Relaxed structures from a DFT study of CHF3 adsorbed on TiN(111), with a full layer of NH in the places of the next N

They can include metastable forms and reference structures, such as a clean host or a free molecule. Learned potentials proposed many of the starting structures, and made any amorphous part.

A slab (CF3H13N48O12Ti48), relaxed in r2SCAN+rVV10 with the first 48 atoms held:
125
Lattice="10.3475 0 0 -5.1737 8.9612 0 0 0 27" pbc="T T F"
O 1.725 0 5
O 6.898 0 5
O -0.862 1.494 5
O 4.311 1.494 5
O 1.725 2.987 5
O 6.898 2.987 5
O -0.862 4.481 5
O 4.311 4.481 5
O -3.449 5.974 5
O 1.725 5.974 5
O -0.862 7.468 5
O 4.311 7.468 5
Ti 3.449 0 5.95
Ti 8.623 0 5.95
Ti 0.862 1.494 5.95
Ti 6.036 1.494 5.95
Ti -1.725 2.987 5.95
Ti 3.449 2.987 5.95
Ti 0.862 4.481 5.95
Ti 6.036 4.481 5.95
Ti -1.725 5.974 5.95
Ti 3.449 5.974 5.95
Ti -4.311 7.468 5.95
Ti 0.862 7.468 5.95
N 0 0 7.17
N 5.174 0 7.17
N 2.587 1.494 7.17
N 7.761 1.494 7.17
N 0 2.987 7.17
N 5.174 2.987 7.17
N -2.587 4.481 7.17
N 2.587 4.481 7.17
N 0 5.974 7.17
N 5.174 5.974 7.17
N -2.587 7.468 7.17
N 2.587 7.468 7.17
Ti 1.725 0 8.389
Ti 6.898 0 8.389
Ti -0.862 1.494 8.389
Ti 4.311 1.494 8.389
Ti 1.725 2.987 8.389
Ti 6.898 2.987 8.389
Ti -0.862 4.481 8.389
Ti 4.311 4.481 8.389
Ti -3.449 5.974 8.389
Ti 1.725 5.974 8.389
Ti -0.862 7.468 8.389
Ti 4.311 7.468 8.389
N 3.448 0 9.613
N 8.624 0 9.611
N 0.863 1.493 9.613
N 6.036 1.493 9.61
N -1.724 2.987 9.609
N 3.448 2.986 9.611
N 0.862 4.481 9.61
N 6.036 4.482 9.61
N -1.725 5.976 9.611
N 3.45 5.975 9.61
N -4.311 7.469 9.613
N 0.862 7.469 9.61
Ti 0.004 0.001 10.843
Ti 5.178 0.001 10.835
Ti 2.585 1.491 10.844
Ti 7.76 1.496 10.83
Ti -0.002 2.992 10.835
Ti 5.176 2.989 10.831
Ti -2.586 4.479 10.83
Ti 2.587 4.483 10.832
Ti 0.001 5.976 10.831
Ti 5.172 5.972 10.836
Ti -2.589 7.472 10.843
Ti 2.586 7.468 10.83
N 6.896 0.001 12.049
N -0.861 1.497 12.05
N -0.861 4.479 12.049
N 4.313 4.483 12.049
N 1.724 0 12.071
N 4.313 1.491 12.05
N 1.722 2.988 12.051
N 6.898 2.988 12.051
N 1.725 5.975 12.051
N 6.895 5.975 12.05
N -0.861 7.471 12.051
N 4.312 7.466 12.051
Ti 3.448 0.002 13.304
Ti 8.61 0.004 13.263
Ti 0.868 1.496 13.304
Ti 6.031 1.499 13.286
Ti -1.722 2.984 13.285
Ti 3.459 3.004 13.263
Ti 0.87 4.48 13.286
Ti 6.043 4.489 13.286
Ti -1.716 5.965 13.264
Ti 3.452 5.985 13.287
Ti -4.31 7.475 13.305
Ti 0.857 7.469 13.286
N 5.173 0.001 14.364
N 10.336 0.001 14.359
N 2.593 1.505 14.359
N 7.761 1.492 14.353
N 0 2.987 14.364
N 5.172 2.99 14.354
N -2.584 4.483 14.353
N 2.59 4.481 14.353
N -0.002 5.973 14.353
N 5.174 5.976 14.363
N -2.582 7.458 14.36
N 2.586 7.472 14.353
H 10.111 0.017 15.347
H -2.499 7.254 15.349
H 7.745 1.482 15.368
H 2.721 1.674 15.35
H -0.015 2.985 15.379
H 5.173 2.989 15.368
H 2.591 4.479 15.368
H 7.763 4.464 15.368
H -0.005 5.954 15.368
H 5.168 5.956 15.378
H 2.57 7.466 15.368
H 0.005 8.957 15.379
H 1.715 0.001 16.055
C 1.717 0.008 17.146
F 2.815 0.619 17.624
F 0.642 0.657 17.628
F -3.478 7.718 17.637

A slab (CF3H13N48O12Ti48), relaxed in r2SCAN+rVV10 with the first 48 atoms held:
125
Lattice="10.3475 0 0 -5.1737 8.9612 0 0 0 27" pbc="T T F"
O 1.725 0 5
O 6.898 0 5
O -0.862 1.494 5
O 4.311 1.494 5
O 1.725 2.987 5
O 6.898 2.987 5
O -0.862 4.481 5
O 4.311 4.481 5
O -3.449 5.974 5
O 1.725 5.974 5
O -0.862 7.468 5
O 4.311 7.468 5
Ti 3.449 0 5.95
Ti 8.623 0 5.95
Ti 0.862 1.494 5.95
Ti 6.036 1.494 5.95
Ti -1.725 2.987 5.95
Ti 3.449 2.987 5.95
Ti 0.862 4.481 5.95
Ti 6.036 4.481 5.95
Ti -1.725 5.974 5.95
Ti 3.449 5.974 5.95
Ti -4.311 7.468 5.95
Ti 0.862 7.468 5.95
N 0 0 7.17
N 5.174 0 7.17
N 2.587 1.494 7.17
N 7.761 1.494 7.17
N 0 2.987 7.17
N 5.174 2.987 7.17
N -2.587 4.481 7.17
N 2.587 4.481 7.17
N 0 5.974 7.17
N 5.174 5.974 7.17
N -2.587 7.468 7.17
N 2.587 7.468 7.17
Ti 1.725 0 8.389
Ti 6.898 0 8.389
Ti -0.862 1.494 8.389
Ti 4.311 1.494 8.389
Ti 1.725 2.987 8.389
Ti 6.898 2.987 8.389
Ti -0.862 4.481 8.389
Ti 4.311 4.481 8.389
Ti -3.449 5.974 8.389
Ti 1.725 5.974 8.389
Ti -0.862 7.468 8.389
Ti 4.311 7.468 8.389
N 3.448 -0.001 9.612
N 8.624 0 9.611
N 0.862 1.492 9.612
N 6.036 1.494 9.609
N -1.725 2.988 9.609
N 3.449 2.987 9.61
N 0.862 4.481 9.61
N 6.036 4.482 9.611
N -1.725 5.975 9.611
N 3.45 5.975 9.611
N -4.312 7.468 9.613
N 0.863 7.468 9.609
Ti 5.178 0 10.831
Ti 2.587 1.495 10.838
Ti 7.761 1.497 10.831
Ti -0.002 2.99 10.832
Ti 5.172 2.986 10.831
Ti -2.586 4.481 10.836
Ti 2.587 4.478 10.832
Ti 0.003 5.976 10.832
Ti 5.175 5.978 10.841
Ti -2.59 7.468 10.841
Ti 2.587 7.468 10.836
Ti -5.172 8.959 10.841
N 6.897 0 12.049
N -0.863 1.496 12.048
N 4.312 1.495 12.049
N 6.899 2.986 12.049
N 4.31 4.479 12.048
N 1.723 5.975 12.05
N -0.86 7.468 12.048
N 1.725 2.988 12.05
N -0.862 4.48 12.05
N -3.451 5.979 12.059
N 4.316 7.468 12.059
N -3.452 8.958 12.06
Ti 3.451 0.01 13.274
Ti 8.619 0 13.274
Ti 0.871 1.5 13.279
Ti 6.038 1.497 13.281
Ti -1.719 2.984 13.289
Ti 3.455 2.998 13.289
Ti 0.864 4.484 13.281
Ti 6.044 4.482 13.274
Ti -1.724 5.971 13.279
Ti 3.446 5.982 13.279
Ti -4.309 7.472 13.326
Ti 0.856 7.471 13.289
N -0.003 0.009 14.364
N 5.171 0 14.356
N 2.59 1.498 14.352
N 7.763 1.491 14.356
N 0.001 2.985 14.356
N 5.176 2.991 14.356
N -2.585 4.477 14.352
N 2.589 4.484 14.356
N -0.003 5.975 14.356
N 5.169 5.967 14.364
N -2.578 7.468 14.364
N 2.582 7.469 14.352
H 5.171 0.002 15.371
H 10.223 0.154 15.36
H 2.589 1.485 15.367
H 7.745 1.481 15.37
H -0.001 2.988 15.371
H 5.178 2.972 15.37
H 2.571 4.473 15.371
H 7.751 4.466 15.367
H 5.088 5.783 15.358
H 0 5.956 15.371
H -2.393 7.479 15.361
H 2.579 7.465 15.367
H 6.03 7.461 16.194
C 6.028 7.454 17.286
F 5.909 6.201 17.757
F -3.18 7.973 17.772
F 5.004 8.177 17.77

A slab (CF3H13N48O12Ti48), relaxed in rev-vdW-DF2 with the first 48 atoms held:
125
Lattice="10.362 0 0 -5.181 8.9737 0 0 0 27.0378" pbc="T T F"
O 1.727 0 5.007
O 6.908 0 5.007
O -0.863 1.496 5.007
O 4.317 1.496 5.007
O 1.727 2.991 5.007
O 6.908 2.991 5.007
O -0.863 4.487 5.007
O 4.317 4.487 5.007
O -3.454 5.982 5.007
O 1.727 5.982 5.007
O -0.863 7.479 5.007
O 4.317 7.479 5.007
Ti 3.454 0 5.958
Ti 8.635 0 5.958
Ti 0.863 1.496 5.958
Ti 6.045 1.496 5.958
Ti -1.727 2.991 5.958
Ti 3.454 2.991 5.958
Ti 0.863 4.487 5.958
Ti 6.045 4.487 5.958
Ti -1.727 5.982 5.958
Ti 3.454 5.982 5.958
Ti -4.317 7.479 5.958
Ti 0.863 7.479 5.958
N 0 0 7.18
N 5.181 0 7.18
N 2.591 1.496 7.18
N 7.772 1.496 7.18
N 0 2.991 7.18
N 5.181 2.991 7.18
N -2.591 4.487 7.18
N 2.591 4.487 7.18
N 0 5.982 7.18
N 5.181 5.982 7.18
N -2.591 7.479 7.18
N 2.591 7.479 7.18
Ti 1.727 0 8.401
Ti 6.908 0 8.401
Ti -0.863 1.496 8.401
Ti 4.317 1.496 8.401
Ti 1.727 2.991 8.401
Ti 6.908 2.991 8.401
Ti -0.863 4.487 8.401
Ti 4.317 4.487 8.401
Ti -3.454 5.982 8.401
Ti 1.727 5.982 8.401
Ti -0.863 7.479 8.401
Ti 4.317 7.479 8.401
N 3.453 0.001 9.626
N 8.636 0.001 9.624
N 0.864 1.495 9.626
N 6.044 1.496 9.623
N -1.726 2.991 9.623
N 3.453 2.99 9.624
N 0.864 4.487 9.623
N 6.045 4.488 9.623
N -1.727 5.984 9.624
N 3.455 5.984 9.623
N -4.317 7.479 9.626
N 0.863 7.479 9.623
Ti 7.772 1.498 10.846
Ti 5.183 2.993 10.847
Ti -2.59 4.486 10.846
Ti 2.591 4.49 10.847
Ti 0.002 5.984 10.846
Ti 2.59 7.479 10.846
Ti 0.004 0.002 10.859
Ti 5.186 0.002 10.85
Ti 2.589 1.494 10.86
Ti -0.001 2.996 10.85
Ti 5.18 5.981 10.851
Ti -2.591 7.483 10.859
N 1.727 0.001 12.086
N 6.906 0.001 12.064
N -0.862 1.499 12.066
N 4.319 1.494 12.067
N 1.724 2.992 12.067
N 6.908 2.992 12.066
N -0.862 4.486 12.064
N 4.319 4.49 12.064
N 1.727 5.983 12.066
N 6.905 5.984 12.066
N -0.862 7.481 12.066
N 4.319 7.477 12.066
Ti 3.453 0.003 13.32
Ti 8.621 0.003 13.279
Ti 0.867 1.497 13.32
Ti 6.039 1.501 13.299
Ti -1.725 2.987 13.299
Ti 3.464 3.008 13.279
Ti 0.871 4.485 13.299
Ti 6.052 4.494 13.299
Ti -1.718 5.972 13.279
Ti 3.456 5.993 13.299
Ti -4.314 7.484 13.322
Ti 0.858 7.478 13.299
N 5.18 0.001 14.389
N 10.351 0 14.384
N 2.597 1.506 14.384
N 7.771 1.493 14.379
N 0.001 2.99 14.389
N 5.18 2.994 14.379
N -2.587 4.488 14.379
N 2.594 4.487 14.379
N -0.002 5.981 14.379
N 5.182 5.985 14.389
N -2.585 7.469 14.384
N 2.59 7.482 14.379
H 7.757 1.485 15.403
H 2.698 1.681 15.386
H -0.016 3.004 15.413
H 5.18 2.995 15.403
H 2.595 4.488 15.403
H 7.777 4.473 15.402
H -0.002 5.964 15.403
H 5.167 5.958 15.412
H -2.482 7.28 15.384
H 2.576 7.476 15.402
H 0.019 8.967 15.413
H 4.955 8.97 15.384
H -3.459 8.966 16.182
C -3.46 8.968 17.283
F 0.455 0.008 17.767
F 2.364 1.084 17.767
F -2.84 7.866 17.77

A slab (CF3H13N48O12Ti48), relaxed in vdW-DF2 with the first 48 atoms held:
125
Lattice="10.6041 0 0 -5.3021 9.1834 0 0 0 27.6696" pbc="T T F"
O 1.768 0 5.124
O 7.069 0 5.124
O -0.883 1.531 5.124
O 4.418 1.531 5.124
O 1.768 3.061 5.124
O 7.069 3.061 5.124
O -0.883 4.592 5.124
O 4.418 4.592 5.124
O -3.535 6.122 5.124
O 1.768 6.122 5.124
O -0.883 7.653 5.124
O 4.418 7.653 5.124
Ti 3.534 0 6.098
Ti 8.837 0 6.098
Ti 0.883 1.531 6.098
Ti 6.186 1.531 6.098
Ti -1.768 3.061 6.098
Ti 3.534 3.061 6.098
Ti 0.883 4.592 6.098
Ti 6.186 4.592 6.098
Ti -1.768 6.122 6.098
Ti 3.534 6.122 6.098
Ti -4.418 7.653 6.098
Ti 0.883 7.653 6.098
N 0 0 7.348
N 5.302 0 7.348
N 2.651 1.531 7.348
N 7.953 1.531 7.348
N 0 3.061 7.348
N 5.302 3.061 7.348
N -2.651 4.592 7.348
N 2.651 4.592 7.348
N 0 6.122 7.348
N 5.302 6.122 7.348
N -2.651 7.653 7.348
N 2.651 7.653 7.348
Ti 1.768 0 8.597
Ti 7.069 0 8.597
Ti -0.883 1.531 8.597
Ti 4.418 1.531 8.597
Ti 1.768 3.061 8.597
Ti 7.069 3.061 8.597
Ti -0.883 4.592 8.597
Ti 4.418 4.592 8.597
Ti -3.535 6.122 8.597
Ti 1.768 6.122 8.597
Ti -0.883 7.653 8.597
Ti 4.418 7.653 8.597
N 3.534 0.001 9.85
N 8.838 0.001 9.848
N 0.885 1.53 9.85
N 6.185 1.53 9.847
N -1.766 3.062 9.846
N 3.534 3.06 9.848
N 0.884 4.591 9.847
N 6.186 4.593 9.846
N -1.768 6.124 9.848
N 3.536 6.123 9.847
N -4.418 7.654 9.85
N 0.883 7.654 9.846
Ti 0.004 0.001 11.111
Ti 5.307 0.002 11.104
Ti 2.65 1.529 11.112
Ti 7.954 1.533 11.098
Ti -0.001 3.066 11.104
Ti 5.304 3.063 11.098
Ti -2.651 4.591 11.098
Ti 2.651 4.595 11.098
Ti 0.002 6.124 11.098
Ti 5.301 6.12 11.104
Ti -2.652 7.657 11.111
Ti 2.65 7.653 11.098
N 7.068 0 12.343
N -0.882 1.533 12.345
N 4.42 1.529 12.345
N 1.765 3.062 12.345
N 7.07 3.062 12.345
N -0.883 4.591 12.343
N 4.419 4.593 12.343
N 1.768 6.123 12.345
N 7.067 6.122 12.345
N -0.882 7.655 12.345
N 4.419 7.651 12.345
N 1.768 0 12.364
Ti 3.533 0.003 13.634
Ti 8.823 0.003 13.593
Ti 0.887 1.531 13.634
Ti 6.18 1.537 13.615
Ti -1.765 3.056 13.615
Ti 3.544 3.078 13.593
Ti 0.892 4.59 13.616
Ti 6.194 4.599 13.616
Ti -1.758 6.112 13.593
Ti 3.537 6.133 13.616
Ti -4.415 7.66 13.635
Ti 0.878 7.652 13.615
N 5.301 0 14.701
N 10.593 0 14.698
N 2.657 1.541 14.698
N 7.952 1.529 14.691
N 0.001 3.061 14.701
N 5.301 3.064 14.691
N -2.648 4.592 14.691
N 2.654 4.592 14.691
N -0.001 6.12 14.691
N 5.303 6.123 14.701
N -2.645 7.643 14.698
N 2.65 7.655 14.691
H 7.945 1.52 15.711
H 2.741 1.686 15.702
H -0.013 3.075 15.721
H 5.298 3.065 15.711
H -2.645 4.585 15.711
H 2.656 4.59 15.711
H -0.005 6.11 15.711
H 5.29 6.101 15.72
H -2.561 7.49 15.701
H 2.642 7.655 15.711
H 0.018 9.179 15.721
H 5.118 9.181 15.701
H -3.533 9.178 16.632
C -3.531 9.18 17.718
F 0.491 0.011 18.208
F 2.425 1.1 18.203
F -2.901 8.065 18.207
